Relaxed structures from a DFT study of a stack of amorphous Al2O3 between Pt(111) electrodes

They can include metastable forms and reference structures, such as a clean host or a free molecule. Learned potentials proposed many of the starting structures, and made any amorphous part.

A periodic cell (Al58O87Pt75), relaxed in r2SCAN:
220
Lattice="10.0476 0 0 0.3865 10.0402 0 0.6893 0.0438 27.5804" pbc="T T T"
Pt 5.82 3.06 0.043
Pt 8.684 3.836 0.028
Pt 10.182 9.197 0.044
Pt 7.866 1.121 0.105
Pt 0.503 1.788 0.126
Pt 3.112 2.484 0.12
Pt 1.283 4.478 0.07
Pt 6.625 5.787 0.063
Pt 2.028 7.175 0.064
Pt 4.679 7.832 0.165
Pt 8.187 5.364 2.245
Pt 6.568 0.007 2.273
Pt 7.423 2.694 2.318
Pt 5.452 4.667 2.287
Pt 6.223 7.364 2.311
Pt 8.918 8.054 2.267
Pt 9.342 0.667 2.391
Pt 4.708 2.016 2.376
Pt 10.132 3.351 2.378
Pt 2.766 4.002 2.43
Pt 0.82 6.035 2.366
Pt 3.503 6.67 2.391
Pt 1.592 8.711 2.392
Pt 4.267 9.391 2.402
Pt 2.007 1.338 2.454
Pt 7 4.202 4.548
Pt 7.749 6.898 4.495
Pt 8.528 9.59 4.547
Pt 6.244 1.542 4.623
Pt 8.989 2.225 4.607
Pt 4.303 3.561 4.649
Pt 9.692 4.911 4.579
Pt 2.33 5.617 4.627
Pt 5.042 6.257 4.567
Pt 10.428 7.614 4.601
Pt 5.833 8.937 4.591
Pt 0.835 0.242 4.689
Pt 3.524 0.908 4.715
Pt 3.1 8.291 4.682
Pt 1.621 2.913 4.765
Pt 6.571 5.807 6.727
Pt 7.799 1.127 6.829
Pt 8.551 3.765 6.798
Pt 3.861 5.162 6.828
Pt 9.262 6.505 6.791
Pt 7.374 8.529 6.788
Pt 5.824 3.102 6.876
Pt 1.179 4.527 6.91
Pt 1.895 7.191 6.922
Pt 4.677 7.857 6.861
Pt 10.099 9.21 6.864
Pt 5.064 0.465 6.954
Pt 0.514 1.827 7.02
Pt 3.18 2.432 7.117
Pt 2.722 9.831 7.053
Pt 8.1 5.366 8.995
Pt 6.233 7.359 9.032
Pt 8.915 8.159 9.041
Pt 5.42 4.714 9.063
Pt 3.505 6.779 9.108
Pt 6.606 0.07 9.233
Pt 9.238 0.798 9.169
Pt 7.315 2.718 9.174
Pt 9.979 3.442 9.221
Pt 2.699 4.147 9.203
Pt 0.745 6.154 9.187
Pt 4.271 9.462 9.233
Pt 1.573 8.911 9.335
Pt 4.645 2.098 9.445
Pt 1.915 1.558 9.55
O 6.583 7.245 11.066
Al 3.546 5.512 11.254
O 10.276 6.128 11.333
Al 6.462 8.963 11.33
Al 9.276 4.649 11.351
O 1.271 8.888 11.396
O 4.963 2.182 11.545
O 2.077 1.481 11.662
O 7.57 4.639 11.924
O 4.831 9.375 11.903
O 5.131 4.976 11.959
Al 6.403 3.23 12.086
Al 1.303 7.265 12.102
O 2.73 4.251 12.226
O 3.044 7.001 12.159
O 7.706 2.031 12.446
O 10.046 3.484 12.408
Al 6.551 6.14 12.426
Al 1.031 0.243 12.544
Al 3.934 1.01 12.561
O 7.601 9.134 12.664
Al 1.627 3.166 13.118
Al 4.049 8.199 13.126
Al 4.188 4.044 13.267
O 9.897 9.753 13.329
Al 7.124 0.681 13.431
O 5.468 7.14 13.499
Al 8.914 8.134 13.536
O 3.029 9.905 13.48
Al 9.035 2.558 13.586
O 8.026 6.539 13.564
O 5.737 3.361 13.806
O 0.68 7.405 13.771
O 5.45 0.814 13.897
O 3.338 2.341 13.891
O 0.759 1.693 13.95
O 3.89 5.194 14.519
O 8.778 3.862 14.744
O 1.464 4.091 14.741
O 8.128 1.35 14.813
Al 7.991 5.423 14.949
O 3.467 7.784 14.851
Al 2.24 0.905 15.027
Al 9.4 0.065 15.148
Al 5.089 2.162 15.064
Al 1.749 7.941 15.113
Al 4.946 6.632 15.182
O 8.641 8.676 15.226
O 1.434 9.616 15.477
O 6.392 5.469 15.706
Al 2.848 4.595 15.812
O 3.965 0.829 15.972
Al 10.172 4.18 15.962
O 9.266 5.787 16.126
O 5.888 8.076 16.094
O 6.334 2.726 16.44
O 4.04 3.336 16.431
Al 7.513 8.64 16.547
O 1.821 1.663 16.711
O 1.437 7.263 16.748
Al 7.908 1.972 16.824
O 4.07 5.883 16.77
Al 5.016 9.463 16.844
O 9.088 0.526 16.88
Al 5.517 4.422 16.871
O 1.568 4.533 17.096
O 9.46 2.971 17.162
Al 9.869 6.809 17.381
O 6.72 9.987 17.427
Al 3.363 2.018 17.507
Al 10.386 1.455 17.567
Al 2.994 6.973 17.612
O 3.752 8.568 17.742
O 8.588 8.001 17.814
O 4.265 0.681 18.534
O 5.815 4.833 18.618
O 7.609 1.94 18.697
Al 1.536 4.585 18.849
O 10.018 5.828 18.797
Al 6.13 0.943 19.027
O 2.906 2.922 19.003
O 2.591 6.045 19.058
O 10.39 1.186 19.305
Al 3.895 9.196 19.448
Al 8.123 8.42 19.489
Al 9.088 2.515 19.811
Al 5.78 6.256 19.82
O 7.46 6.812 19.852
O 2.186 8.662 19.939
Al 6.33 3.743 19.959
O 4.574 7.514 19.962
O 10.581 3.729 20.095
O 8.055 4.005 20.119
Al 8.872 5.574 20.098
O 5.408 2.28 20.162
O 7.017 9.695 20.195
Al 3.612 2.062 20.439
O 9.405 9.086 20.428
Al 0.911 9.842 20.474
Al 2.791 6.975 20.572
O 3.574 0.257 20.931
O 5.761 5.031 21.147
O 8.652 1.61 21.287
O 2.261 5.521 21.525
O 9.526 6.138 21.547
Al 7.743 0.08 21.649
Al 1.267 4.025 21.704
O 2.659 2.791 21.761
O 1.119 0.071 22.157
O 3.178 7.65 22.212
Al 3.149 9.397 22.272
O 10.019 3.438 22.8
Al 8.904 7.033 22.847
O 8.647 8.85 22.831
Al 8.509 2.387 22.907
Al 6.151 5.196 22.882
O 7.041 1.151 23.095
Al 2.899 6.051 23.14
O 7.127 6.704 23.183
O 7.413 3.94 23.344
Al 3.078 2.883 23.506
O 4.724 2.681 23.631
O 4.609 5.598 23.733
O 2.158 4.435 23.767
Al 1.079 0.523 23.975
O 9.365 1.19 24.041
O 3.314 9.873 23.959
O 9.863 6.645 24.223
Al 5.967 1.801 24.387
Al 10.765 3.574 24.415
Al 9.072 9.61 24.395
O 1.762 2.105 24.454
O 2.585 6.857 24.729
Al 6.897 7.397 24.836
O 10.778 9.129 24.818
Al 7.762 4.232 25.099
O 5.184 7.864 25.071
Al 0.964 7.392 25.268
Al 4.386 9.491 25.327
O 5.382 0.507 25.414
Al 4.189 6.36 25.383
O 7.966 8.672 25.397
O 9.438 3.896 25.471
O 6.789 2.862 25.58
O 7.119 5.799 25.564
Pt 4.558 5.199 27.51
Pt 10.144 6.579 27.532
Pt 8.16 8.553 27.541
Pt 5.768 0.489 27.577
Pt 3.453 9.893 27.565
